Relaxed structures from a DFT study of an O vacancy in amorphous In-Ga oxide (In:Ga = 3:1)

They can include metastable forms and reference structures, such as a clean host or a free molecule. Learned potentials proposed many of the starting structures, and made any amorphous part.

A periodic cell (Ga18In54O107, charge +2), relaxed in r2SCAN:
179
Lattice="13.3473 0 0 0 13.3473 0 0 0 13.3473" pbc="T T T"
O 10.383 0.26 0.133
In 10.164 4.532 0.107
O 3.642 4.87 0.351
In 7.897 7.083 0.361
Ga 5.521 5.14 0.481
O 7.365 0.49 0.666
O 4.394 0.563 0.85
In 3.787 2.654 0.827
In 10.374 9.925 0.784
O 1.918 1.535 0.869
O 5.837 3.369 0.883
In 2.735 9.151 1.069
In 0.17 10.972 1.059
In 1.971 5.886 1.224
O 9.323 6.019 1.35
O 0.052 6.873 1.395
In 0.122 2.504 1.543
O 11.579 3.914 1.466
O 6.131 6.586 1.473
O 6.303 10.663 1.569
In 2.66 13.001 1.615
O 8.909 8.653 1.729
O 9.352 11.639 1.688
In 7.494 2.292 1.787
O 3.371 10.909 2.101
Ga 10.38 13.311 2.119
O 11.858 10.039 2.243
O 3.219 7.354 2.298
O 11.848 1.284 2.374
O 1.158 9.45 2.399
O 1.085 4.422 2.456
O 0.855 12.259 2.583
O 9.139 1.185 2.767
In 12.493 5.329 2.84
Ga 9.534 7.196 2.784
In 7.976 10.323 2.818
O 3.648 2.99 2.94
O 8.449 3.829 2.976
In 12.856 8.287 3.014
In 10.396 2.789 3.211
In 5.428 7.348 3.215
In 5.142 11.386 3.187
O 11.247 7.006 3.275
O 0.965 1.883 3.457
O 3.935 13.238 3.496
O 6.365 1.633 3.563
O 11.323 12.446 3.61
Ga 4.562 1.657 3.737
O 6.513 9.017 3.824
In 13.108 0.292 3.861
In 1.896 10.836 3.86
Ga 7.587 5.107 3.98
O 8.236 6.879 4.035
O 6.993 11.776 4.014
Ga 11.366 10.686 4.077
O 11.871 3.854 4.163
O 5.766 5.474 4.153
O 9.592 10.024 4.223
In 2.016 3.446 4.259
O 0.392 6.667 4.287
In 2.398 7.162 4.252
O 12.777 9.631 4.707
In 7.169 0.282 4.929
O 3.852 10.923 4.86
O 4.263 7.712 5.035
O 2.739 5.276 5.199
O 2.04 9.102 5.186
O 1.483 12.505 5.177
O 3.865 1.772 5.527
O 10.13 2.189 5.537
In 7.38 8.289 5.617
O 8.08 4.649 5.67
Ga 9.245 11.017 5.74
In 3.558 12.919 5.688
O 12.497 0.795 5.844
Ga 3.921 9.396 5.909
O 8.797 12.769 5.896
In 4.723 5.668 6.01
Ga 8.629 3.013 6.143
In 12.034 3.088 6.102
O 0.768 3.552 6.131
Ga 0.484 9.186 6.195
O 11.023 11.253 6.209
In 0.402 5.722 6.256
O 5.578 12.938 6.3
O 7.222 1.846 6.462
O 11.71 5.349 6.548
In 10.62 0.207 6.557
O 5.714 9.57 6.555
O 6.331 6.916 6.84
O 8.25 9.936 6.811
In 0.421 12.683 6.939
In 5.095 2.219 7.155
O 9.027 7.141 7.168
O 0.458 7.655 7.179
O 0.364 10.582 7.367
In 6.437 11.356 7.423
O 5.551 4.271 7.455
Ga 10.766 6.554 7.492
In 7.718 5.469 7.59
O 3.413 9.398 7.741
O 2.787 12.389 7.782
O 8.779 3.589 7.923
O 3.887 6.462 7.876
O 11.282 8.309 8.117
In 11.781 10.578 8.142
O 0.95 0.984 8.158
In 5.204 8.257 8.238
O 11.996 12.707 8.235
O 12.069 2.737 8.264
In 1.147 3.167 8.323
O 0.938 5.228 8.259
O 9.773 0.943 8.377
O 3.255 2.315 8.498
In 8.998 8.845 8.524
In 7.821 1.624 8.621
O 7.621 12.509 8.75
Ga 2.615 0.566 8.84
Ga 2.339 6.217 8.842
O 5.798 1.361 8.936
Ga 3.356 10.89 8.85
O 10.489 5.601 9.119
O 5.132 11.33 9.146
In 13.125 7.953 9.229
O 7.015 8.847 9.16
In 10.421 3.511 9.317
O 10.039 10.634 9.332
In 5.052 5.227 9.394
In 12.606 0.944 9.508
O 7.177 5.738 9.629
In 9.579 12.633 9.68
O 1.712 7.603 9.829
O 3.044 4.944 10.013
O 12.687 9.884 10.153
O 4.82 7.466 10.261
In 6.228 12.709 10.321
O 0.525 2.558 10.373
O 8.657 2.737 10.358
O 2.553 10.325 10.412
In 4.43 2.126 10.533
O 9.482 8.067 10.452
O 3.098 0.334 10.55
Ga 10.474 6.522 10.72
O 5.598 3.803 10.773
In 6.967 7.519 10.758
O 11.032 0.483 10.869
O 12.3 6.905 10.909
O 0.241 13.024 10.978
In 3.062 8.326 11.214
In 10.791 9.634 11.17
O 8.391 13.31 11.253
In 7.564 4.221 11.391
In 0.838 11.044 11.418
O 11.094 3.413 11.513
O 5.746 0.933 11.568
Ga 12.882 3.132 11.84
In 2.357 4.64 11.89
O 9.352 5.674 11.899
In 9.519 1.659 12.002
In 1.706 0.851 12.129
O 3.073 2.644 12.085
O 6.294 11.808 12.319
O 6.644 5.781 12.449
O 9.456 10.636 12.38
Ga 12.004 13.275 12.415
O 7.25 8.583 12.473
O 1.949 6.787 12.554
In 13.242 7.589 12.721
O 12.245 11.48 12.843
O 12.955 1.528 12.879
O 0.56 4.242 12.875
O 11.394 8.573 12.898
O 4.085 8.987 12.897
O 1.056 9.438 12.94
In 5.869 9.957 13.077
In 8.518 12.309 13.143
Ga 5.796 0.13 13.18
O 8.601 3.134 13.207
O 1.689 12.196 13.184

A periodic cell (Ga18In54O107, charge +2), relaxed in HSE06:
179
Lattice="13.3473 0 0 0 13.3473 0 0 0 13.3473" pbc="T T T"
O 10.399 0.261 0.111
In 10.129 4.54 0.116
O 3.634 4.864 0.376
In 7.834 7.097 0.396
Ga 5.517 5.121 0.508
O 7.357 0.481 0.679
In 10.353 9.912 0.785
O 4.387 0.558 0.854
O 1.916 1.546 0.876
In 3.78 2.647 0.856
O 5.823 3.355 0.929
In 2.724 9.181 1.073
In 0.162 10.988 1.074
In 1.986 5.932 1.226
O 9.285 6.035 1.327
O 11.569 3.942 1.443
O 0.069 6.895 1.39
In 0.113 2.516 1.511
O 6.077 6.601 1.481
O 6.234 10.516 1.616
In 2.649 13.012 1.615
O 8.898 8.652 1.736
O 9.334 11.635 1.67
In 7.48 2.266 1.817
O 3.347 10.938 2.095
Ga 10.385 13.318 2.091
O 11.853 10.034 2.221
O 11.851 1.304 2.343
O 3.198 7.388 2.308
O 1.081 4.452 2.421
O 1.152 9.48 2.409
O 0.855 12.276 2.589
O 9.166 1.212 2.717
In 12.495 5.337 2.82
Ga 9.536 7.188 2.772
In 7.957 10.319 2.826
O 3.638 2.961 2.976
O 8.437 3.824 2.97
In 12.865 8.296 3.008
In 10.394 2.805 3.179
O 11.262 7.01 3.21
In 5.443 7.363 3.244
In 5.12 11.423 3.159
O 0.916 1.937 3.446
O 3.922 13.236 3.506
O 6.368 1.601 3.601
O 11.345 12.445 3.553
In 13.095 0.32 3.827
Ga 4.564 1.641 3.777
O 6.59 8.96 3.875
In 1.909 10.853 3.861
O 6.97 11.808 3.935
Ga 7.601 5.099 3.998
Ga 11.361 10.693 4.043
O 11.826 3.888 4.147
O 8.303 6.839 4.066
In 1.982 3.495 4.213
O 5.785 5.499 4.168
O 9.592 10.056 4.211
O 0.399 6.668 4.29
In 2.396 7.178 4.26
O 12.744 9.618 4.699
O 3.868 10.903 4.84
In 7.127 0.239 4.985
O 4.255 7.717 5.035
O 2.759 5.282 5.171
O 2.031 9.114 5.185
O 1.521 12.496 5.191
O 10.126 2.197 5.548
O 3.933 1.696 5.58
O 8.04 4.612 5.69
In 7.422 8.252 5.651
Ga 9.26 11.011 5.748
In 3.589 12.878 5.718
O 12.481 0.78 5.805
Ga 3.936 9.398 5.912
O 8.809 12.763 5.861
In 4.725 5.675 6.011
In 12.013 3.114 6.077
O 0.74 3.576 6.098
Ga 8.616 2.989 6.162
Ga 0.467 9.194 6.18
O 11.024 11.269 6.214
In 0.389 5.742 6.263
O 5.604 12.824 6.318
O 7.212 1.826 6.497
In 10.611 0.217 6.552
O 11.713 5.365 6.551
O 5.726 9.541 6.576
O 6.338 6.898 6.846
O 8.276 9.914 6.811
In 0.402 12.696 6.901
In 5.093 2.244 7.196
O 9.028 7.129 7.19
O 0.433 7.671 7.181
O 0.342 10.599 7.341
O 5.532 4.279 7.461
Ga 10.774 6.565 7.504
In 6.437 11.291 7.486
In 7.719 5.462 7.598
O 3.434 9.406 7.742
O 2.821 12.392 7.805
O 8.779 3.593 7.933
O 3.901 6.456 7.891
O 0.953 0.978 8.126
O 11.279 8.319 8.126
In 11.782 10.606 8.143
O 12.037 2.721 8.227
O 1 5.207 8.224
In 5.206 8.239 8.239
O 12.006 12.726 8.21
In 1.132 3.152 8.278
O 9.727 0.897 8.364
O 3.245 2.324 8.504
In 9.018 8.845 8.534
In 7.816 1.635 8.648
Ga 2.609 0.575 8.835
O 7.606 12.445 8.797
O 5.802 1.358 8.945
Ga 2.356 6.212 8.862
Ga 3.354 10.885 8.866
O 10.523 5.603 9.123
O 7.031 8.831 9.143
In 13.134 7.992 9.233
O 5.128 11.294 9.198
In 10.43 3.522 9.312
O 10.052 10.643 9.334
In 5.059 5.217 9.401
In 12.615 0.938 9.491
O 7.165 5.747 9.635
In 9.559 12.625 9.69
O 1.714 7.607 9.822
O 3.076 4.992 10.068
O 12.684 9.904 10.15
O 0.506 2.563 10.314
O 8.664 2.742 10.349
O 4.827 7.494 10.263
In 6.226 12.675 10.346
O 2.528 10.318 10.415
O 3.079 0.366 10.549
O 9.499 8.072 10.454
In 4.434 2.117 10.551
O 5.63 3.775 10.744
Ga 10.494 6.529 10.717
In 6.964 7.528 10.745
O 11.041 0.468 10.845
O 12.31 6.948 10.911
O 0.255 13.032 10.968
In 3.062 8.326 11.21
In 10.799 9.636 11.17
O 8.401 13.328 11.262
In 7.578 4.221 11.391
In 0.837 11.059 11.437
O 11.102 3.375 11.467
O 5.713 0.884 11.566
Ga 12.887 3.123 11.795
In 2.365 4.636 11.916
O 9.384 5.636 11.867
In 9.551 1.672 11.978
In 1.717 0.846 12.139
O 3.086 2.646 12.102
O 9.479 10.651 12.378
O 6.316 11.795 12.358
Ga 12.021 13.281 12.39
O 6.655 5.745 12.487
O 7.216 8.563 12.469
O 1.948 6.795 12.56
In 13.246 7.615 12.729
O 0.554 4.229 12.832
O 12.285 11.503 12.838
O 12.974 1.532 12.851
O 11.404 8.598 12.897
O 4.053 9.024 12.889
O 1.047 9.459 12.96
In 5.853 9.948 13.079
In 8.542 12.329 13.134
Ga 5.796 0.125 13.192
O 8.61 3.124 13.182
O 1.695 12.218 13.186

A periodic cell (Ga18In54O107, charge +2), relaxed in r2SCAN:
179
Lattice="13.3473 0 0 0 13.3473 0 0 0 13.3473" pbc="T T T"
In 5.916 9.827 0.002
In 10.181 4.43 0.134
O 3.695 4.758 0.128
In 8.062 6.918 0.213
In 8.493 12.134 0.21
O 8.804 2.922 0.318
Ga 5.58 5.051 0.362
O 10.292 0.104 0.485
O 7.329 0.553 0.642
O 4.337 0.597 0.733
In 3.796 2.656 0.719
O 5.891 3.292 0.795
O 1.855 1.641 0.92
In 0.207 10.954 0.899
In 1.931 5.678 0.968
In 10.347 9.722 0.974
In 3.021 9.112 1.115
O 6.231 6.489 1.272
O 0.116 6.804 1.32
O 6.871 11.104 1.344
O 9.163 5.742 1.534
O 11.636 3.866 1.559
In 2.587 13.113 1.592
In 0.074 2.502 1.683
O 8.876 8.493 1.785
In 7.507 2.372 1.916
O 5.019 9.289 1.984
O 3.257 11.149 1.955
O 9.495 11.499 2.037
O 3.107 7.127 2.063
O 1.234 9.455 2.246
O 11.929 10.104 2.261
O 1.097 4.365 2.438
Ga 10.408 13.22 2.386
O 0.752 12.288 2.505
O 11.803 1.286 2.586
O 3.74 3.019 2.821
In 12.536 5.31 2.846
Ga 9.548 7.037 2.784
In 12.931 8.292 2.87
In 5.129 11.353 2.948
In 5.565 7.509 2.959
In 8 10.305 3.002
O 9.084 0.994 3.138
O 11.316 7.019 3.067
O 8.522 3.669 3.311
In 10.457 2.757 3.443
O 3.928 13.285 3.433
O 6.367 1.654 3.549
O 0.99 1.889 3.582
Ga 4.573 1.665 3.682
In 1.91 10.88 3.715
O 11.358 12.425 3.876
In 13.158 0.265 3.983
O 5.893 5.62 3.964
In 2.419 7.147 4.003
O 6.883 8.846 3.953
Ga 7.664 5.101 4.08
Ga 11.363 10.621 4.086
O 6.833 11.802 4.09
In 2.179 3.426 4.19
O 0.387 6.697 4.185
O 8.617 6.686 4.304
O 11.981 3.909 4.364
O 9.623 9.937 4.421
In 7.573 0.357 4.624
O 12.697 9.486 4.682
O 3.869 10.983 4.735
O 4.289 7.75 4.774
O 2.047 9.116 5.004
O 2.676 5.303 5.064
O 1.44 12.481 5.139
O 3.75 1.876 5.402
In 3.506 12.976 5.59
O 10.152 2.228 5.676
In 7.749 8.156 5.671
Ga 4.003 9.396 5.666
O 7.775 4.568 5.832
In 4.787 5.773 5.751
O 12.508 0.846 5.942
In 0.434 5.694 6.031
Ga 9.3 10.92 5.954
O 8.724 12.657 6.04
Ga 0.503 9.178 6.064
Ga 8.617 3.037 6.256
In 12.094 3.082 6.344
O 7.283 1.744 6.411
O 11.042 11.252 6.371
O 0.822 3.711 6.55
O 5.68 9.679 6.481
In 10.659 0.141 6.633
O 5.302 13.218 6.619
O 11.869 5.398 6.805
O 6.407 6.963 6.772
O 0.829 7.547 6.987
O 8.233 9.905 7.032
In 0.502 12.662 6.998
In 5.058 2.146 7.085
O 4.991 4.253 7.162
O 9.115 7.21 7.332
O 0.386 10.48 7.32
In 6.403 11.532 7.252
O 3.835 6.721 7.506
O 3.272 9.318 7.524
In 7.761 5.556 7.666
Ga 10.843 6.582 7.689
O 2.641 12.281 7.761
O 8.799 3.638 8.039
Ga 2.4 7.714 7.958
O 11.586 8.295 8.04
O 1.002 1.067 8.111
In 5.415 8.391 8.153
In 11.842 10.595 8.233
O 12.138 12.7 8.275
O 9.729 0.799 8.434
O 11.885 2.719 8.445
In 7.798 1.467 8.538
In 1.464 3.131 8.497
O 3.345 2.017 8.595
Ga 3.312 10.811 8.7
In 8.992 8.907 8.817
In 4.365 5.237 8.937
O 5.158 10.848 8.937
O 7.329 12.671 8.902
O 6.066 2.394 9.022
Ga 2.507 0.305 9.066
O 10.4 5.686 9.31
O 6.653 5.633 9.4
O 7.071 8.538 9.393
O 10.068 10.742 9.428
In 12.665 0.981 9.512
O 2.32 4.775 9.455
In 13.051 8.019 9.472
In 10.342 3.567 9.571
O 1.686 7.699 9.609
In 9.549 12.684 9.897
O 4.521 7.436 10.009
O 12.774 10.025 10.179
O 3.955 13.285 10.208
O 2.565 10.302 10.272
In 5.825 12.324 10.341
O 1.12 13.146 10.424
In 4.491 1.99 10.463
O 0.508 2.542 10.467
O 8.501 2.774 10.532
O 10.021 8.296 10.493
In 6.818 4 10.673
O 4.688 4.143 10.719
O 11.178 0.37 10.879
Ga 10.601 6.616 10.923
In 6.412 7.254 10.906
O 12.456 6.811 11.045
In 2.937 8.352 11.192
In 0.988 11.19 11.332
In 10.993 9.977 11.387
In 2.539 4.552 11.547
O 6.107 1.203 11.613
O 11.194 3.793 11.584
O 8.417 12.982 11.558
O 3.041 2.395 11.944
Ga 12.905 3.274 11.894
In 1.515 0.97 12.21
In 8.264 1.566 12.248
O 6.674 5.497 12.206
O 9.541 6.016 12.249
O 2.01 6.716 12.323
O 5.819 11.757 12.315
O 7.138 8.407 12.456
Ga 11.661 0.087 12.634
O 9.451 10.533 12.643
O 12.371 11.67 12.584
In 0.047 7.642 12.75
O 4.126 8.999 12.719
O 0.833 4.223 12.816
O 1.198 9.5 12.788
O 12.847 1.571 12.903
O 11.675 8.791 13.017
Ga 5.745 0.108 13.109
O 1.621 12.35 13.099

A periodic cell (Ga18In54O107, charge +2), relaxed in HSE06:
179
Lattice="13.3473 0 0 0 13.3473 0 0 0 13.3473" pbc="T T T"
In 5.896 9.851 0.035
In 10.183 4.447 0.129
O 3.703 4.756 0.063
In 8.06 6.957 0.244
In 8.545 12.208 0.235
O 8.87 2.908 0.375
Ga 5.56 5.123 0.389
O 10.39 0.107 0.528
O 4.393 0.586 0.725
O 7.364 0.568 0.652
In 3.892 2.637 0.696
O 5.916 3.387 0.84
In 1.895 5.724 0.844
O 1.913 1.677 0.926
In 0.226 11.015 0.938
In 10.344 9.77 0.969
In 3.003 9.114 1.111
O 6.22 6.55 1.294
O 0.08 6.836 1.313
O 6.887 11.107 1.334
O 11.687 3.889 1.508
O 9.172 5.776 1.538
In 2.648 13.123 1.58
In 0.076 2.497 1.657
O 8.912 8.516 1.805
In 7.536 2.427 1.903
O 3.038 7.126 2.007
O 5.009 9.277 1.995
O 3.277 11.148 1.96
O 9.513 11.524 2.049
O 11.941 10.102 2.245
O 1.1 4.394 2.321
O 1.229 9.495 2.258
Ga 10.482 13.242 2.405
O 0.807 12.344 2.512
O 11.842 1.34 2.64
O 3.81 2.944 2.811
In 12.523 5.316 2.787
Ga 9.568 7.045 2.804
In 12.947 8.303 2.881
In 5.144 11.328 2.949
In 5.604 7.527 2.997
In 8.019 10.304 2.985
O 11.334 7.026 3.088
O 9.164 0.996 3.167
O 8.574 3.684 3.303
O 6.399 1.593 3.44
In 10.471 2.761 3.543
O 3.966 13.23 3.455
O 1.001 1.955 3.578
Ga 4.625 1.597 3.696
In 1.945 10.918 3.707
O 11.454 12.422 3.85
In 13.217 0.306 4.003
In 2.195 3.524 3.961
O 5.963 5.637 3.985
In 2.409 7.055 3.953
O 6.927 8.841 3.962
Ga 11.367 10.625 4.044
Ga 7.72 5.074 4.141
O 0.395 6.629 4.148
O 6.856 11.779 4.051
O 8.659 6.677 4.339
O 12.011 3.955 4.402
O 9.629 10.017 4.423
In 7.625 0.333 4.506
O 4.243 7.686 4.725
O 12.642 9.456 4.699
O 3.887 10.931 4.758
O 1.998 9.089 4.919
O 2.803 5.224 4.955
O 1.502 12.505 5.153
O 3.934 1.7 5.469
Ga 3.876 9.3 5.631
In 3.631 12.895 5.649
In 4.811 5.748 5.728
In 7.737 8.105 5.679
O 10.15 2.255 5.764
O 12.509 0.856 5.948
O 7.778 4.524 5.875
Ga 9.266 10.977 5.95
In 0.145 5.719 5.986
Ga 0.501 9.194 6.049
O 8.701 12.723 6.044
O 7.259 1.752 6.211
Ga 8.61 3.013 6.446
In 12.05 3.091 6.422
O 10.976 11.313 6.444
O 5.559 9.419 6.452
In 10.673 0.17 6.714
O 0.693 3.858 6.718
O 5.494 12.95 6.685
O 11.654 5.421 6.795
O 6.409 6.905 6.777
O 0.772 7.511 6.899
O 8.164 9.909 6.962
In 0.513 12.712 6.982
In 5.041 2.259 7.112
O 5.009 4.305 7.215
O 0.36 10.52 7.286
In 6.288 11.144 7.251
O 9.07 7.298 7.405
O 3.04 9.272 7.408
O 3.827 6.719 7.512
In 7.78 5.576 7.686
Ga 10.786 6.653 7.771
O 2.636 12.289 7.762
In 7.43 0.573 7.923
Ga 2.312 7.619 7.899
O 1.029 1.098 8.114
O 8.845 3.808 8.095
O 11.612 8.327 8.075
In 5.339 8.26 8.175
In 11.838 10.638 8.244
O 12.164 12.744 8.292
O 9.454 0.663 8.376
O 11.721 2.619 8.477
In 1.521 3.17 8.51
O 3.356 2.026 8.629
Ga 3.077 10.693 8.616
O 6.152 1.918 8.826
In 8.909 9.005 8.836
O 4.918 10.555 8.895
In 4.42 5.279 8.986
O 7.226 12.121 8.955
Ga 2.526 0.314 9.08
O 6.664 5.726 9.431
O 10.447 5.743 9.377
O 6.988 8.632 9.389
O 10.056 10.788 9.435
In 12.716 1.022 9.524
O 2.423 4.776 9.504
In 13.041 8.075 9.525
In 10.299 3.626 9.622
O 1.66 7.689 9.568
In 9.587 12.741 9.971
O 4.503 7.401 10.056
O 12.731 10.074 10.196
O 4.006 13.234 10.172
O 2.434 10.284 10.261
In 5.615 11.944 10.286
In 4.675 1.892 10.384
O 0.529 2.628 10.416
O 1.157 13.194 10.444
O 9.928 8.33 10.488
O 4.843 4.019 10.619
O 8.6 3.097 10.789
In 6.911 4.151 10.77
O 11.231 0.411 10.88
In 6.414 7.351 10.931
Ga 10.578 6.682 10.968
O 12.422 6.92 11.096
In 2.911 8.363 11.178
In 10.935 9.974 11.363
In 0.944 11.241 11.378
In 2.647 4.364 11.518
O 11.253 3.869 11.614
O 8.473 13.083 11.601
O 6.15 1.429 11.762
O 3.155 2.31 11.893
Ga 12.949 3.335 11.869
In 1.579 0.98 12.238
In 8.251 1.658 12.235
O 6.621 5.624 12.24
O 9.523 6.059 12.283
O 5.822 11.773 12.289
O 1.955 6.894 12.371
O 7.137 8.46 12.492
Ga 11.709 0.136 12.638
O 9.474 10.618 12.648
O 12.433 11.743 12.613
O 0.931 4.258 12.734
O 4.091 9.101 12.694
In 0.014 7.755 12.789
O 1.133 9.607 12.846
O 12.915 1.621 12.879
O 11.6 8.82 12.991
Ga 5.805 0.139 13.066
O 1.676 12.396 13.109

A periodic cell (Ga18In54O107, charge +2), relaxed in r2SCAN:
179
Lattice="13.3473 0 0 0 13.3473 0 0 0 13.3473" pbc="T T T"
O 10.363 0.282 0.124
In 10.152 4.56 0.11
O 1.747 11.707 0.059
O 3.67 4.875 0.373
In 7.891 7.089 0.371
Ga 5.537 5.139 0.486
O 7.386 0.528 0.638
O 1.897 1.466 0.745
In 2.573 9.76 0.73
O 4.403 0.581 0.838
In 3.8 2.664 0.802
In 10.345 9.903 0.751
O 5.856 3.362 0.86
In 2.068 6.013 1.255
O 9.344 6.054 1.349
In 13.301 11.182 1.257
O 0.077 6.91 1.376
In 0.137 2.568 1.477
O 11.581 3.956 1.452
O 6.18 6.543 1.511
O 6.334 10.78 1.563
In 2.684 13.036 1.632
O 8.892 8.667 1.724
O 9.356 11.654 1.669
In 7.506 2.321 1.78
Ga 10.375 13.343 2.107
O 1.116 9.583 2.244
O 3.416 11.005 2.193
O 11.775 10.034 2.263
O 11.847 1.33 2.351
O 1.123 4.486 2.422
O 3.265 7.334 2.396
O 0.877 12.388 2.647
O 9.145 1.215 2.775
In 12.526 5.369 2.819
Ga 9.549 7.224 2.792
In 7.984 10.34 2.804
O 3.647 2.991 2.899
O 8.449 3.871 2.975
In 12.896 8.325 2.961
In 10.404 2.837 3.187
O 11.272 7.05 3.246
In 5.333 7.367 3.175
In 5.188 11.373 3.261
O 0.994 1.934 3.374
O 11.379 12.447 3.536
O 3.979 13.275 3.511
O 6.385 1.668 3.556
Ga 4.581 1.693 3.73
O 6.441 9.052 3.772
In 1.91 10.863 3.849
In 13.099 0.393 3.869
Ga 7.576 5.163 3.97
O 8.244 6.932 4.042
O 11.888 3.888 4.143
Ga 11.345 10.708 4.119
O 7.046 11.764 4.082
In 2.021 3.493 4.219
O 5.758 5.52 4.164
O 9.571 10.049 4.225
O 0.39 6.703 4.28
In 2.405 7.167 4.281
O 12.808 9.671 4.66
In 7.181 0.317 4.92
O 3.853 10.957 4.898
O 4.258 7.728 5.095
O 2.033 9.135 5.145
O 2.725 5.279 5.234
O 1.499 12.541 5.182
O 3.87 1.829 5.509
O 10.135 2.231 5.539
In 7.312 8.329 5.582
O 8.076 4.693 5.66
Ga 9.203 11.055 5.727
In 3.563 12.966 5.676
O 12.5 0.825 5.849
Ga 3.906 9.416 5.918
O 8.812 12.82 5.904
In 4.725 5.703 6.021
Ga 8.621 3.056 6.122
In 12.018 3.144 6.098
O 0.758 3.553 6.107
In 0.413 5.734 6.243
Ga 0.481 9.196 6.163
O 11.01 11.267 6.16
O 5.586 12.983 6.283
O 7.223 1.88 6.445
O 11.714 5.364 6.542
In 10.625 0.251 6.563
O 5.7 9.6 6.561
O 8.224 9.963 6.8
O 6.328 6.956 6.856
In 0.426 12.685 6.929
In 5.097 2.266 7.132
O 9.022 7.158 7.168
O 0.464 7.669 7.151
O 0.342 10.589 7.337
In 6.425 11.392 7.404
O 5.562 4.305 7.461
Ga 10.755 6.565 7.481
In 7.707 5.498 7.591
O 3.394 9.419 7.74
O 2.801 12.415 7.759
O 8.763 3.606 7.91
O 3.876 6.473 7.888
O 11.284 8.315 8.099
In 11.752 10.571 8.102
O 0.943 0.974 8.177
O 0.925 5.22 8.249
O 11.987 12.705 8.221
O 12.094 2.745 8.274
In 1.147 3.162 8.287
In 5.174 8.279 8.253
O 9.786 0.981 8.388
O 3.243 2.335 8.458
In 8.949 8.849 8.511
In 7.812 1.634 8.598
O 7.619 12.558 8.726
Ga 2.639 0.584 8.81
Ga 3.357 10.921 8.836
O 5.784 1.389 8.909
Ga 2.329 6.199 8.85
O 10.462 5.591 9.093
O 5.135 11.366 9.126
In 13.12 7.973 9.207
O 6.98 8.875 9.184
In 10.402 3.497 9.289
O 10.006 10.64 9.291
In 5.036 5.26 9.404
In 12.6 0.929 9.503
O 7.165 5.778 9.632
In 9.574 12.64 9.661
O 1.69 7.595 9.805
O 3.027 4.91 10.002
O 12.644 9.917 10.106
O 8.631 2.74 10.346
O 4.765 7.49 10.28
In 6.241 12.708 10.321
O 0.542 2.514 10.414
O 9.47 8.069 10.428
O 2.538 10.401 10.378
O 3.088 0.4 10.539
In 4.464 2.155 10.503
Ga 10.449 6.516 10.685
O 5.613 3.83 10.764
In 6.895 7.544 10.782
O 11.034 0.475 10.856
O 12.275 6.887 10.869
In 10.772 9.617 11.131
O 0.275 13.035 11.068
In 2.953 8.373 11.243
O 8.392 13.304 11.241
In 7.574 4.263 11.366
In 0.79 11.019 11.42
O 11.055 3.424 11.462
O 5.742 0.935 11.552
Ga 12.818 3.152 11.82
In 2.356 4.668 11.913
O 9.345 5.683 11.892
In 1.654 1.099 11.972
In 9.482 1.667 11.992
O 3.123 2.707 12.064
O 9.47 10.653 12.349
O 6.303 11.818 12.318
O 6.638 5.808 12.443
Ga 11.979 13.303 12.42
O 1.933 6.667 12.532
O 7.253 8.604 12.492
O 1.172 9.199 12.494
In 13.234 7.514 12.675
O 12.891 1.559 12.872
O 0.55 4.146 12.893
O 11.426 8.599 12.872
O 4.076 9.049 12.896
O 12.248 11.516 12.876
In 5.877 9.972 13.114
In 8.509 12.308 13.137
Ga 5.811 0.148 13.174
O 8.606 3.157 13.202
